Relaxed structures from a DFT study of interstitial H at the I1 stacking fault on (0001) in AlN (P63mc)

They can include metastable forms and reference structures, such as a clean host or a free molecule. Learned potentials proposed many of the starting structures, and made any amorphous part.

A guest at one site (Al132HN132, charge +1), relaxed in r2SCAN:
265
Lattice="9.3213 -5.3817 0 0 10.7633 0 -1.5536 0.8969 27.4203" pbc="T T T"
H 0.612 2.148 1.523
N 1.467 2.641 1.829
N 7.79 -2.684 1.875
N 0.016 0.017 1.875
N 3.128 -0.019 1.872
N 6.219 -0.001 1.873
N 4.636 2.684 1.866
N 7.759 2.702 1.87
N -0.006 5.41 1.872
N 3.088 5.364 1.866
N 6.214 5.382 1.872
N 1.555 8.078 1.873
N 4.666 8.059 1.87
Al 6.207 -1.797 2.468
Al 1.601 0.772 2.542
Al 4.671 0.888 2.473
Al 7.755 0.919 2.471
Al 3.125 3.599 2.467
Al 6.205 3.591 2.467
Al -0.085 3.692 2.542
Al 1.551 6.293 2.473
Al 4.658 6.27 2.467
Al 7.761 6.275 2.481
Al 3.12 8.948 2.471
Al -0.006 8.966 2.468
N 3.08 3.573 4.34
N 6.212 -1.799 4.363
N 1.557 0.887 4.39
N 4.658 0.892 4.366
N 7.764 0.898 4.366
N -0.007 3.596 4.39
N 6.201 3.585 4.361
N 1.547 6.279 4.366
N 4.651 6.269 4.361
N 7.765 6.277 4.37
N -0.006 8.971 4.363
N 3.106 8.966 4.366
Al 7.754 -2.697 4.984
Al 3.12 -0.013 4.99
Al 6.213 -0.003 4.97
Al 1.543 2.685 4.988
Al 4.653 2.684 4.966
Al 7.759 2.692 4.968
Al -0.005 5.399 4.99
Al 3.097 5.379 4.966
Al 6.206 5.377 4.969
Al 1.55 8.074 4.97
Al 4.657 8.065 4.968
Al -0.012 10.755 4.984
N 7.763 -2.693 6.868
N 3.106 -0.004 6.871
N 6.21 -0.002 6.861
N 1.548 2.688 6.867
N 4.651 2.69 6.855
N 7.762 2.69 6.86
N -0.005 5.383 6.871
N 3.101 5.374 6.855
N 6.21 5.379 6.859
N 1.549 8.071 6.861
N 4.657 8.068 6.86
N -0.005 10.761 6.868
Al 6.208 -1.796 7.468
Al 1.55 0.892 7.472
Al 4.659 0.896 7.468
Al 7.761 0.898 7.469
Al -0.006 3.587 7.472
Al 3.103 3.586 7.471
Al 6.208 3.586 7.463
Al 1.552 6.278 7.468
Al 4.656 6.274 7.463
Al 7.761 6.275 7.47
Al -0.005 8.965 7.468
Al 3.104 8.964 7.469
N 6.21 -1.795 9.358
N 1.55 0.895 9.36
N 4.658 0.897 9.358
N 7.764 0.896 9.359
N -0.003 3.586 9.36
N 3.104 3.586 9.359
N 6.21 3.586 9.355
N 1.552 6.277 9.358
N 4.657 6.276 9.355
N 7.764 6.277 9.359
N -0.003 8.967 9.358
N 3.104 8.967 9.359
Al 7.764 -2.692 9.959
Al 3.105 -0.002 9.959
Al 6.211 -0.001 9.959
Al 1.55 2.689 9.961
Al 4.658 2.69 9.96
Al 7.764 2.69 9.958
Al -0.003 5.381 9.958
Al 3.104 5.38 9.96
Al 6.21 5.38 9.957
Al 1.551 8.071 9.959
Al 4.658 8.07 9.958
Al -0.004 10.761 9.959
N 7.766 -2.692 11.852
N 3.106 -0.001 11.851
N 6.212 -0.001 11.852
N 1.552 2.69 11.853
N 4.659 2.69 11.852
N 7.765 2.69 11.851
N -0.002 5.381 11.851
N 3.105 5.381 11.852
N 6.212 5.381 11.851
N 1.552 8.072 11.852
N 4.659 8.071 11.851
N -0.002 10.762 11.852
Al 6.212 -1.795 12.448
Al 1.552 0.896 12.448
Al 4.659 0.896 12.449
Al 7.766 0.896 12.448
Al -0.002 3.587 12.448
Al 3.105 3.587 12.449
Al 6.212 3.587 12.449
Al 1.552 6.278 12.449
Al 4.659 6.278 12.449
Al 7.766 6.278 12.448
Al -0.002 8.969 12.448
Al 3.106 8.969 12.448
N 7.767 -4.485 14.356
N 3.107 -1.794 14.356
N 6.214 -1.794 14.356
N 1.553 0.897 14.356
N 4.66 0.897 14.356
N 7.768 0.897 14.356
N 0 3.588 14.356
N 3.107 3.588 14.356
N 6.214 3.588 14.356
N 1.553 6.279 14.356
N 4.661 6.279 14.356
N 0 8.969 14.356
Al 6.214 -3.587 14.96
Al 1.553 -0.897 14.96
Al 4.661 -0.897 14.96
Al 7.768 -0.897 14.96
Al 0 1.794 14.96
Al 3.107 1.794 14.96
Al 6.214 1.794 14.96
Al 1.553 4.485 14.96
Al 4.66 4.485 14.96
Al 7.768 4.485 14.96
Al 0 7.176 14.96
Al 3.107 7.176 14.96
N 6.216 -3.587 16.858
N 1.555 -0.896 16.857
N 4.662 -0.896 16.857
N 7.769 -0.896 16.858
N 0.001 1.795 16.858
N 3.108 1.795 16.858
N 6.216 1.795 16.857
N 1.554 4.486 16.858
N 4.662 4.486 16.857
N 7.769 4.486 16.857
N 0.001 7.176 16.858
N 3.108 7.176 16.857
Al 7.769 -4.483 17.445
Al 3.109 -1.793 17.444
Al 6.216 -1.793 17.445
Al 1.555 0.898 17.445
Al 4.662 0.898 17.444
Al 7.769 0.898 17.445
Al 0.001 3.589 17.446
Al 3.108 3.589 17.445
Al 6.216 3.589 17.444
Al 1.555 6.28 17.445
Al 4.662 6.28 17.444
Al 0.001 8.971 17.444
N 7.771 -4.482 19.346
N 3.11 -1.792 19.344
N 6.217 -1.792 19.346
N 1.556 0.899 19.346
N 4.663 0.899 19.344
N 7.77 0.898 19.346
N 0.003 3.59 19.348
N 3.11 3.59 19.346
N 6.217 3.59 19.344
N 1.556 6.28 19.346
N 4.664 6.281 19.344
N 0.003 8.971 19.344
Al 6.217 -3.586 19.929
Al 1.556 -0.896 19.928
Al 4.663 -0.895 19.929
Al 7.771 -0.895 19.931
Al 0.003 1.796 19.931
Al 3.11 1.795 19.928
Al 6.216 1.796 19.928
Al 1.556 4.487 19.931
Al 4.664 4.487 19.928
Al 7.771 4.486 19.929
Al 0.003 7.178 19.928
Al 3.111 7.178 19.928
N 6.218 -3.585 21.832
N 1.558 -0.895 21.831
N 4.664 -0.894 21.831
N 7.772 -0.895 21.837
N 0.004 1.797 21.837
N 3.112 1.796 21.83
N 6.217 1.797 21.831
N 1.558 4.488 21.837
N 4.666 4.488 21.831
N 7.772 4.487 21.831
N 0.004 7.18 21.83
N 3.113 7.179 21.831
Al 7.77 -4.484 22.412
Al 3.111 -1.791 22.413
Al 6.216 -1.792 22.412
Al 1.56 0.898 22.41
Al 4.666 0.899 22.412
Al 7.771 0.903 22.41
Al 0.005 3.591 22.415
Al 3.115 3.589 22.408
Al 6.219 3.591 22.413
Al 1.558 6.286 22.408
Al 4.665 6.281 22.413
Al 0.004 8.973 22.412
N 7.77 -4.484 24.318
N 3.113 -1.79 24.318
N 6.216 -1.792 24.318
N 1.562 0.897 24.315
N 4.667 0.9 24.317
N 7.772 0.905 24.315
N 0.007 3.593 24.333
N 3.119 3.589 24.313
N 6.22 3.591 24.318
N 1.56 6.289 24.313
N 4.666 6.282 24.319
N 0.005 8.974 24.317
Al 6.218 -3.585 24.899
Al 1.559 -0.896 24.898
Al 4.663 -0.892 24.898
Al 7.762 -0.886 24.881
Al 0.007 1.784 24.881
Al 3.114 1.795 24.896
Al 6.217 1.799 24.898
Al 1.576 4.498 24.872
Al 4.669 4.489 24.898
Al 7.772 4.485 24.898
Al 0.004 7.182 24.896
Al 3.115 7.182 24.898
N 6.223 -3.582 26.809
N 1.558 -0.895 26.804
N 4.665 -0.893 26.806
N 7.774 -0.889 26.795
N 0.009 1.796 26.795
N 3.112 1.796 26.803
N 6.218 1.798 26.804
N 1.582 4.502 26.786
N 4.667 4.489 26.804
N 7.773 4.487 26.806
N 0.004 7.179 26.803
N 3.114 7.18 26.804
Al 0.035 3.608 27.226
Al 3.112 -1.792 27.387
Al 6.213 -1.786 27.379
Al 1.564 0.894 27.384
Al 4.666 0.9 27.389
Al 3.122 3.586 27.379
Al 6.218 3.592 27.387
Al -1.551 6.29 27.384
Al 1.56 6.293 27.379
Al 4.666 6.282 27.389
Al 0.005 8.973 27.389
Al -1.548 11.656 27.379

A guest at one site (Al132HN132, charge +1), relaxed in r2SCAN:
265
Lattice="9.3213 -5.3817 0 0 10.7633 0 -1.5536 0.8969 27.4203" pbc="T T T"
Al 3.107 0 0.052
N 4.657 -2.688 1.875
N 7.766 -2.69 1.876
N 0.003 0.002 1.875
N 3.107 0 1.906
N 6.21 0.002 1.875
N 1.554 2.687 1.875
N 4.66 2.687 1.875
N 7.768 2.692 1.876
N 0 5.382 1.876
N 3.107 5.381 1.876
N 6.214 5.382 1.876
N 1.556 8.075 1.875
Al 7.767 -4.484 2.48
Al 6.214 -1.793 2.481
Al 1.546 0.901 2.496
Al 4.668 0.901 2.496
Al 7.768 0.898 2.48
Al -0.001 3.588 2.48
Al 3.107 3.588 2.481
Al 6.215 3.588 2.48
Al 1.553 6.278 2.48
Al 4.66 6.278 2.48
Al 0 8.97 2.481
Al 3.107 8.961 2.496
N 7.768 -4.485 4.371
N 6.213 -1.793 4.372
N 1.552 0.898 4.38
N 4.661 0.898 4.38
N 7.767 0.897 4.371
N 0 3.588 4.371
N 3.107 3.587 4.372
N 6.213 3.588 4.371
N 1.553 6.28 4.371
N 4.66 6.28 4.371
N 0 8.97 4.372
N 3.107 8.968 4.38
Al 4.662 -2.692 4.977
Al 7.768 -2.691 4.973
Al 3.107 0 4.98
Al 6.216 -0.001 4.978
Al 1.553 2.693 4.977
Al 4.661 2.693 4.978
Al 7.767 2.691 4.973
Al 0 5.382 4.973
Al 3.107 5.382 4.973
Al 6.214 5.382 4.973
Al 1.552 8.072 4.977
Al -0.002 10.763 4.977
N 4.661 -2.691 6.869
N 7.768 -2.691 6.867
N -0.001 0 6.869
N 3.107 0 6.87
N 6.214 0 6.869
N 1.553 2.692 6.869
N 4.66 2.692 6.869
N 7.767 2.691 6.867
N 0 5.382 6.866
N 3.107 5.382 6.867
N 6.214 5.382 6.866
N 1.553 8.072 6.869
Al 7.767 -4.484 7.465
Al 3.107 -1.794 7.466
Al 6.214 -1.794 7.466
Al 1.553 0.897 7.466
Al 4.661 0.898 7.466
Al 7.768 0.897 7.465
Al -0.001 3.588 7.465
Al 3.107 3.589 7.466
Al 6.214 3.588 7.465
Al 1.553 6.278 7.465
Al 4.66 6.278 7.465
Al -0.001 8.969 7.466
N 7.767 -4.484 9.361
N 3.107 -1.794 9.361
N 6.214 -1.794 9.361
N 1.553 0.897 9.361
N 4.66 0.897 9.361
N 7.768 0.897 9.361
N -0.001 3.588 9.361
N 3.107 3.588 9.361
N 6.214 3.588 9.361
N 1.553 6.279 9.361
N 4.66 6.279 9.361
N -0.001 8.97 9.361
Al 4.66 -2.691 9.954
Al 7.767 -2.691 9.955
Al -0.001 0 9.954
Al 3.107 0 9.954
Al 6.214 0 9.954
Al 1.553 2.691 9.954
Al 4.66 2.691 9.954
Al 7.767 2.691 9.955
Al 0 5.382 9.954
Al 3.107 5.382 9.955
Al 6.214 5.382 9.954
Al 1.553 8.072 9.954
N 4.66 -2.691 11.852
N 7.767 -2.691 11.853
N 0 0 11.852
N 3.107 0 11.852
N 6.214 0 11.852
N 1.553 2.691 11.852
N 4.66 2.691 11.852
N 7.768 2.691 11.853
N 0 5.382 11.852
N 3.107 5.382 11.853
N 6.214 5.382 11.852
N 1.553 8.073 11.852
Al 7.768 -4.484 12.442
Al 3.106 -1.793 12.442
Al 6.214 -1.793 12.442
Al 1.553 0.897 12.442
Al 4.66 0.897 12.442
Al 7.767 0.897 12.442
Al 0 3.588 12.442
Al 3.107 3.588 12.442
Al 6.214 3.588 12.442
Al 1.553 6.279 12.442
Al 4.66 6.279 12.442
Al 0 8.97 12.442
N 7.768 -4.484 14.356
N 3.106 -1.793 14.356
N 6.214 -1.794 14.356
N 1.553 0.897 14.357
N 4.66 0.897 14.356
N 7.767 0.897 14.355
N 0 3.587 14.356
N 3.107 3.587 14.356
N 6.214 3.588 14.356
N 1.553 6.278 14.356
N 4.66 6.279 14.355
N 0 8.97 14.356
Al 6.214 -3.588 14.952
Al 1.553 -0.896 14.955
Al 4.66 -0.897 14.953
Al 7.768 -0.897 14.952
Al 0 1.794 14.955
Al 3.106 1.794 14.955
Al 6.214 1.794 14.952
Al 1.553 4.484 14.953
Al 4.66 4.485 14.952
Al 7.768 4.485 14.953
Al 0 7.176 14.952
Al 3.107 7.176 14.952
N 6.215 -3.588 16.855
N 1.553 -0.895 16.859
N 4.66 -0.896 16.856
N 7.768 -0.897 16.855
N 0.001 1.793 16.859
N 3.105 1.793 16.859
N 6.213 1.794 16.855
N 1.553 4.484 16.856
N 4.659 4.484 16.855
N 7.768 4.485 16.856
N 0 7.177 16.855
N 3.107 7.177 16.855
Al 7.767 -4.484 17.437
Al 3.107 -1.794 17.437
Al 6.214 -1.794 17.434
Al 1.553 0.897 17.442
Al 4.66 0.897 17.437
Al 7.767 0.897 17.433
Al 0 3.588 17.437
Al 3.107 3.588 17.437
Al 6.214 3.588 17.434
Al 1.553 6.279 17.434
Al 4.66 6.279 17.433
Al 0 8.97 17.437
N 7.768 -4.483 19.345
N 3.105 -1.793 19.345
N 6.213 -1.793 19.337
N 4.659 0.898 19.345
N 7.767 0.897 19.337
N -0.001 3.587 19.345
N 3.107 3.587 19.345
N 6.215 3.588 19.337
N 1.553 6.278 19.337
N 4.66 6.279 19.337
N 0.001 8.97 19.345
N 1.553 0.897 19.357
Al 6.211 -3.586 19.917
Al 4.662 -0.898 19.918
Al 7.765 -0.895 19.917
Al -0.004 1.796 19.922
Al 3.111 1.796 19.922
Al 6.217 1.796 19.917
Al 1.553 4.487 19.918
Al 4.663 4.486 19.917
Al 7.766 4.484 19.918
Al 0 7.172 19.917
Al 3.107 7.172 19.917
Al 1.553 9.862 19.921
N 6.212 -3.586 21.82
N 1.553 -0.894 21.847
N 4.662 -0.898 21.823
N 7.765 -0.896 21.82
N 0.002 1.793 21.847
N 3.104 1.793 21.847
N 6.216 1.796 21.82
N 1.553 4.487 21.823
N 4.663 4.486 21.82
N 7.766 4.484 21.823
N 0 7.173 21.82
N 3.106 7.173 21.82
Al 6.216 -1.795 22.407
Al 1.553 0.897 22.35
Al 4.674 0.892 22.4
Al 7.767 0.897 22.403
Al -0.003 3.603 22.4
Al 3.109 3.603 22.4
Al 6.212 3.587 22.407
Al 1.553 6.281 22.407
Al 4.66 6.279 22.403
Al 7.753 6.274 22.4
Al -0.012 8.96 22.4
Al 3.118 8.96 22.4
N 6.215 -1.794 24.31
N 4.682 0.892 24.303
N 7.767 0.897 24.305
N -0.007 3.609 24.303
N 3.113 3.609 24.303
N 6.213 3.587 24.31
N 1.553 6.28 24.31
N 4.66 6.279 24.305
N 7.746 6.274 24.303
N -0.015 8.954 24.303
N 3.122 8.954 24.303
N 1.553 0.897 24.357
Al 4.668 -0.901 24.909
Al 7.755 -0.882 24.906
Al 6.233 1.798 24.906
Al -0.118 1.862 24.894
Al 3.225 1.862 24.894
Al 1.553 4.494 24.909
Al 4.673 4.5 24.906
Al 7.76 4.481 24.909
Al -0.007 7.158 24.906
Al 3.113 7.158 24.906
Al 6.195 7.179 24.906
Al 1.553 9.73 24.894
H 1.554 0.896 25.382
N 6.216 -3.588 26.8
N 1.553 -0.882 26.782
N 4.66 -0.897 26.8
N 7.769 -0.898 26.8
N 0.012 1.787 26.782
N 3.094 1.787 26.782
N 6.212 1.793 26.8
N 1.553 4.485 26.8
N 4.659 4.484 26.8
N 7.767 4.485 26.8
N 0 7.178 26.8
N 3.106 7.178 26.8
Al 3.112 -1.794 27.405
Al 6.215 -1.794 27.405
Al 4.663 0.893 27.405
Al 7.767 0.897 27.406
Al 0.002 3.593 27.405
Al 3.105 3.593 27.405
Al 6.213 3.587 27.405
Al 1.553 6.28 27.405
Al 4.66 6.279 27.406
Al 7.764 6.275 27.405
Al -0.006 8.969 27.405

A guest at one site (Al132HN132, charge +1), relaxed in r2SCAN:
265
Lattice="9.3213 -5.3817 0 0 10.7633 0 -1.5536 0.8969 27.4203" pbc="T T T"
N 7.76 -2.692 1.881
N 3.1 -0.002 1.888
N 6.208 -0.003 1.882
N 1.547 2.688 1.888
N 4.654 2.689 1.883
N 7.76 2.688 1.881
N -0.007 5.38 1.881
N 3.1 5.379 1.882
N 6.206 5.378 1.881
N 1.547 8.069 1.881
N 4.655 8.069 1.881
N -0.007 10.761 1.888
Al 6.207 -1.796 2.463
Al 1.546 0.894 2.466
Al 4.657 0.895 2.462
Al 7.761 0.894 2.463
Al -0.009 3.587 2.46
Al 3.103 3.587 2.462
Al 6.208 3.585 2.464
Al 1.547 6.275 2.463
Al 4.654 6.276 2.463
Al 7.757 6.278 2.459
Al -0.007 8.962 2.459
Al 3.101 8.964 2.46
N 6.206 -1.796 4.368
N 1.544 0.892 4.384
N 4.656 0.895 4.369
N 7.76 0.893 4.368
N -0.011 3.588 4.366
N 3.102 3.587 4.369
N 6.206 3.584 4.37
N 1.546 6.275 4.368
N 4.653 6.275 4.368
N 7.754 6.278 4.364
N -0.009 8.96 4.364
N 3.101 8.962 4.366
Al 7.758 -2.692 4.946
Al 3.11 -0.011 4.931
Al 6.209 -0.004 4.948
Al 1.544 2.701 4.931
Al 4.654 2.688 4.95
Al 7.758 2.685 4.948
Al -0.008 5.381 4.948
Al 3.1 5.382 4.948
Al 6.203 5.378 4.948
Al 1.547 8.067 4.946
Al 4.655 8.068 4.948
Al -0.025 10.75 4.922
N 3.099 -0.008 6.846
N 1.542 2.689 6.846
N -0.031 10.747 6.837
N 7.761 -2.693 6.854
N 6.207 -0.004 6.857
N 4.649 2.686 6.86
N 7.759 2.687 6.855
N -0.007 5.38 6.855
N 3.099 5.38 6.857
N 6.205 5.378 6.855
N 1.547 8.069 6.854
N 4.655 8.069 6.855
Al 1.516 0.877 7.276
Al 6.206 -1.797 7.44
Al 4.659 0.89 7.429
Al 7.761 0.896 7.438
Al -0.013 3.591 7.435
Al 3.099 3.592 7.429
Al 6.207 3.585 7.44
Al 1.546 6.276 7.44
Al 4.655 6.275 7.438
Al 7.751 6.28 7.43
Al -0.008 8.956 7.43
Al 3.102 8.958 7.435
H 2.492 1.441 8.995
N 7.791 -4.477 9.337
N 6.206 -1.792 9.344
N 1.638 0.947 9.301
N 4.635 0.891 9.346
N 7.76 0.91 9.341
N -0.024 3.607 9.343
N 3.088 3.571 9.346
N 6.212 3.588 9.343
N 1.55 6.273 9.344
N 4.667 6.267 9.341
N 3.11 8.941 9.343
N 0.017 8.988 9.337
Al 7.754 -2.681 9.945
Al 6.218 0.003 9.939
Al 7.767 2.7 9.938
Al -0.015 5.404 9.943
Al 3.111 5.386 9.939
Al 6.221 5.379 9.938
Al 1.554 8.058 9.944
Al 4.671 8.05 9.943
Al -0.02 10.753 9.939
Al 3.19 -0.104 10.013
Al 4.665 2.695 9.952
Al 1.503 2.817 10.014
N 4.662 -2.692 11.838
N 7.768 -2.685 11.837
N 0.025 0.016 11.812
N 6.213 0.006 11.834
N 4.661 2.692 11.843
N 7.775 2.701 11.832
N -0.002 5.385 11.838
N 3.11 5.38 11.834
N 6.225 5.385 11.832
N 1.557 8.072 11.837
N 3.111 -0.008 11.863
N 1.547 2.701 11.863
Al 7.773 -4.477 12.437
Al 6.213 -1.789 12.442
Al 7.768 0.905 12.44
Al 6.22 3.593 12.441
Al 1.555 6.277 12.442
Al 4.667 6.277 12.44
Al 0.008 8.972 12.437
Al 1.562 0.903 12.461
Al 4.672 0.903 12.457
Al -0.016 3.601 12.463
Al 3.117 3.596 12.457
Al 3.109 8.951 12.463
N 7.774 -4.483 14.337
N 6.215 -1.79 14.344
N 7.768 0.902 14.343
N 6.217 3.591 14.343
N 1.556 6.28 14.344
N 4.664 6.279 14.342
N 0.003 8.976 14.337
N 3.109 -1.796 14.355
N 1.556 0.9 14.351
N 4.662 0.899 14.352
N -0.002 3.592 14.355
N 3.109 3.59 14.352
Al 6.217 -3.586 14.956
Al 1.555 -0.896 14.964
Al 4.663 -0.896 14.965
Al 7.765 -0.891 14.963
Al 0 1.797 14.964
Al 3.11 1.797 14.968
Al 6.217 1.798 14.962
Al 1.554 4.489 14.965
Al 4.665 4.487 14.962
Al 7.77 4.487 14.957
Al 0.002 7.18 14.956
Al 3.11 7.172 14.963
N 6.216 -3.587 16.848
N 7.769 4.487 16.848
N 0.001 7.178 16.848
N 1.554 -0.895 16.853
N 4.661 -0.896 16.853
N 7.767 -0.894 16.853
N 0 1.795 16.852
N 3.107 1.795 16.855
N 6.215 1.796 16.852
N 1.554 4.487 16.853
N 4.662 4.486 16.852
N 3.108 7.175 16.853
Al 7.768 -4.484 17.452
Al 3.107 -1.793 17.452
Al 6.215 -1.793 17.452
Al 1.553 0.898 17.454
Al 4.662 0.898 17.453
Al 7.768 0.9 17.452
Al -0.001 3.59 17.452
Al 3.108 3.59 17.453
Al 6.215 3.59 17.452
Al 1.553 6.281 17.452
Al 4.662 6.28 17.452
Al 0 8.971 17.452
N 7.767 -4.484 19.344
N 3.106 -1.793 19.345
N 6.213 -1.794 19.345
N 1.552 0.898 19.346
N 4.66 0.898 19.346
N 7.767 0.898 19.344
N -0.001 3.588 19.345
N 3.106 3.589 19.345
N 6.214 3.589 19.344
N 1.552 6.28 19.345
N 4.66 6.28 19.344
N -0.001 8.97 19.344
Al 6.213 -3.587 19.942
Al 1.552 -0.896 19.942
Al 4.66 -0.897 19.941
Al 7.767 -0.896 19.941
Al -0.002 1.795 19.942
Al 3.106 1.795 19.942
Al 6.213 1.795 19.941
Al 1.552 4.486 19.941
Al 4.66 4.486 19.941
Al 7.767 4.486 19.942
Al -0.001 7.177 19.942
Al 3.106 7.176 19.941
N 4.658 -0.897 21.837
N 7.765 -0.897 21.837
N -0.003 1.794 21.837
N 3.104 1.794 21.837
N 6.212 1.794 21.837
N 1.551 4.485 21.837
N 4.658 4.485 21.837
N 7.765 4.485 21.837
N -0.002 7.176 21.837
N 3.105 7.175 21.836
N 6.212 7.175 21.837
N 1.551 9.866 21.837
Al 6.212 -1.794 22.429
Al 1.551 0.897 22.429
Al 4.658 0.897 22.429
Al 7.765 0.897 22.429
Al -0.003 3.588 22.429
Al 3.104 3.588 22.429
Al 6.212 3.588 22.429
Al 1.551 6.278 22.429
Al 4.658 6.278 22.429
Al 7.765 6.279 22.43
Al -0.003 8.969 22.43
Al 3.104 8.969 22.429
N 6.211 -1.795 24.327
N 1.549 0.896 24.328
N 4.656 0.896 24.327
N 7.764 0.896 24.327
N -0.004 3.587 24.327
N 3.103 3.587 24.327
N 6.21 3.587 24.327
N 1.55 6.277 24.327
N 4.657 6.278 24.327
N 7.764 6.278 24.328
N -0.004 8.969 24.328
N 3.103 8.969 24.327
Al 4.656 -0.898 24.914
Al 7.764 -0.898 24.916
Al -0.004 1.793 24.916
Al 3.103 1.793 24.915
Al 6.21 1.793 24.914
Al 1.549 4.484 24.916
Al 4.656 4.484 24.915
Al 7.764 4.484 24.916
Al -0.004 7.174 24.914
Al 3.103 7.174 24.914
Al 6.21 7.174 24.916
Al 1.55 9.866 24.916
N 4.655 -0.899 26.815
N 7.763 -0.899 26.817
N -0.005 1.792 26.818
N 3.101 1.792 26.817
N 6.209 1.792 26.815
N 1.548 4.483 26.817
N 4.655 4.483 26.815
N 7.762 4.483 26.817
N -0.005 7.174 26.815
N 3.102 7.174 26.815
N 6.209 7.173 26.817
N 1.548 9.865 26.817
Al 6.208 -1.795 27.399
Al 1.548 0.895 27.402
Al 4.655 0.895 27.399
Al 7.762 0.896 27.399
Al -0.005 3.586 27.402
Al 3.102 3.586 27.399
Al 6.208 3.585 27.399
Al 1.548 6.277 27.399
Al 4.654 6.276 27.399
Al 7.762 6.277 27.401
Al -0.005 8.967 27.399
Al 3.102 8.967 27.399
